Relaxed surfaces of YN2Ca2 (R-3m)

Miller indices refer to the conventional cell with roughly a = 3.5 Å, c = 27.5 Å. A slab's termination, or an adsorbate's site, needn't be the most stable one. Unless it was free, the lattice is the bulk crystal's, which may come from another functional.

A (0001) slab (4 Ca, 4 N and 2 Y atoms), relaxed in r2SCAN:
10
Lattice="3.5222 0 0 -1.7611 3.0503 0 0 0 29.9239" pbc="T T F"
Ca 0 0 7.731
N 1.761 1.017 8.924
Y 0 2.034 10.388
N 0 0 11.74
Ca 1.761 1.017 13.062
Ca 0 2.034 16.862
N 0 0 18.184
Y 1.761 1.017 19.536
N 0 2.034 20.999
Ca 0 0 22.193

A (0 1 -1 11) slab (12 Ca, 12 N and 6 Y atoms), relaxed in r2SCAN:
30
Lattice="3.5222 0 0 1.7611 14.5446 0 0 0 26.5456" pbc="T T F"
Ca 3.522 4.484 7.655
N 1.761 5.93 8.165
Y 3.522 7.541 8.592
N 1.761 9.225 9.001
Ca 3.522 10.754 9.061
Ca 1.761 1.954 9.588
N 3.522 3.498 9.893
Y 1.761 5.194 10.399
N 3.522 6.877 10.829
Ca 1.761 8.507 11.225
Ca 1.761 14.088 11.527
N 1.761 1.145 11.848
Y 3.522 2.82 12.308
N 1.761 4.489 12.756
Ca 3.522 6.094 13.099
Ca 3.522 11.738 13.446
N 1.761 13.343 13.79
Y 1.761 0.467 14.238
N 3.522 2.142 14.698
Ca 1.761 3.743 15.019
Ca 1.761 9.324 15.32
N 3.522 10.954 15.716
Y 1.761 12.638 16.146
N 3.522 14.334 16.653
Ca 3.522 1.333 16.957
Ca 3.522 7.077 17.485
N 1.761 8.606 17.544
Y 3.522 10.29 17.953
N 1.761 11.902 18.381
Ca 3.522 13.347 18.89

A (1 0 -1 13) slab (12 Ca, 12 N and 6 Y atoms), relaxed in r2SCAN with the first 18 atoms held:
30
Lattice="3.5222 0 0 -1.7611 16.1607 0 0 0 30.7711" pbc="T T F"
N 1.761 12.385 12.733
N 0 1.169 12.773
Y 1.761 14.857 12.753
Ca 0 3.555 12.915
Ca 0 12.493 14.346
Y 1.761 1.191 14.508
N 1.761 3.664 14.528
N 0 14.88 14.488
Ca 1.761 6.05 14.67
Ca 1.761 14.988 16.101
N 0 1.214 16.243
Y 0 3.686 16.263
N 0 6.158 16.283
Ca 0 8.545 16.425
Ca 1.761 1.322 17.856
N 1.761 3.709 17.998
Y 1.761 6.181 18.018
N 1.761 8.653 18.038
Ca 0 11.629 8.046
N 1.761 12.205 9.376
Ca 1.761 14.522 9.394
N 0 14.751 11.022
Ca 1.761 1.002 11.138
Y 0 12.314 11.185
Ca 0 3.875 19.633
Y 0 8.724 19.586
N 0 6.287 19.749
Ca 1.761 6.516 21.377
N 1.761 8.833 21.395
Ca 0 9.408 22.725

A (1 0 -1 10) slab (12 Ca, 12 N and 6 Y atoms), relaxed in r2SCAN:
30
Lattice="3.5222 0 0 0 13.778 0 0 0 32.2674" pbc="T T F"
Ca 0 0.157 7.819
N 1.761 0.531 9.218
Ca 1.761 2.821 9.614
Y 0 0.402 11.017
N 0 2.758 11.219
Ca 0 5.074 11.76
N 1.761 0.269 12.585
Y 1.761 2.527 13.036
N 1.761 5.041 13.351
Ca 1.761 7.353 13.868
Ca 0 13.576 14.149
N 0 2.357 14.704
Y 0 4.76 15.093
N 0 7.261 15.456
Ca 0 9.658 15.974
Ca 1.761 2.141 16.293
N 1.761 4.537 16.811
Y 1.761 7.038 17.175
N 1.761 9.442 17.563
Ca 1.761 12 18.119
Ca 0 4.445 18.4
N 0 6.758 18.916
Y 0 9.271 19.231
N 0 11.53 19.683
Ca 1.761 6.724 20.507
N 1.761 9.041 21.049
Y 1.761 11.397 21.25
Ca 0 8.978 22.654
N 0 11.268 23.05
Ca 1.761 11.641 24.449
